Relaxed crystal structures

Mn2FeF6 (C2/m), relaxed in r2SCAN+U:
{"group": "C2/m", "cell": {"a": 5.422, "b": 9.379, "c": 4.413, "beta": 90.89}, "sites": [["Mn", "4g", 0, 0.334, 0], ["Fe", "2c", 0, 0, 0.5], ["F", "4i", 0.331, 0, 0.2444], ["F", "8j", 0.1603, 0.1647, 0.7516]]}

MgMnFeF6 (C2/m), relaxed in r2SCAN+U:
{"group": "C2/m", "cell": {"a": 9.28, "b": 6.727, "c": 7.454, "beta": 110.71}, "sites": [["Fe", "2a", 0, 0, 0], ["Fe", "2c", 0, 0, 0.5], ["Mn", "4i", 0.3284, 0, 0.3297], ["Mg", "4i", 0.3373, 0, 0.8382], ["F", "4i", 0.112, 0, 0.8102], ["F", "4i", 0.4363, 0, 0.125], ["F", "4i", 0.2395, 0, 0.5524], ["F", "4h", 0, 0.2961, 0.5], ["F", "8j", 0.3371, 0.2936, 0.8325]]}

Ni2Fe3F10 (C2/m), relaxed in r2SCAN+U:
{"group": "C2/m", "cell": {"a": 5.087, "b": 15.097, "c": 4.527, "beta": 90.44}, "sites": [["Fe", "2a", 0, 0, 0], ["Fe", "4g", 0, 0.1991, 0], ["Ni", "4h", 0, 0.3967, 0.5], ["F", "4i", 0.3289, 0, 0.2734], ["F", "8j", 0.3411, 0.2001, 0.2528], ["F", "8j", 0.3215, 0.3985, 0.2432]]}

CuFe2F6 (P-1), relaxed in r2SCAN+U:
{"group": "P-1", "cell": {"a": 4.427, "b": 5.088, "c": 5.273, "alpha": 116.55, "beta": 90.98, "gamma": 91.65}, "sites": [["Cu", "1a", 0, 0, 0], ["Fe", "2i", 0.4917, 0.3322, 0.6717], ["F", "2i", 0.2522, 0.3157, 0.0002], ["F", "2i", 0.2545, 0.9834, 0.3195], ["F", "2i", 0.2588, 0.6462, 0.6519]]}

MgMnFeF6 (P42nm), relaxed in r2SCAN+U:
{"group": "P4_2nm", "cell": {"a": 4.747, "c": 9.646}, "sites": [["Mg", "2a", 0, 0, 0], ["Mn", "2a", 0, 0, 0.3347], ["Fe", "2a", 0, 0, 0.6666], ["F", "4c", 0.2939, 0.2939, 0.0013], ["F", "4c", 0.3099, 0.3099, 0.3408], ["F", "4c", 0.3024, 0.3024, 0.6578]]}

MgMnFeF6 (P-421m), relaxed in r2SCAN+U:
{"group": "P-42_1m", "cell": {"a": 4.731, "c": 9.709}, "sites": [["Mg", "2c", 0, 0.5, 0.0775], ["Mn", "2c", 0, 0.5, 0.4118], ["Fe", "2c", 0, 0.5, 0.7598], ["F", "4e", 0.2982, 0.7982, 0.0735], ["F", "4e", 0.3076, 0.8076, 0.4124], ["F", "4e", 0.3033, 0.8033, 0.7647]]}
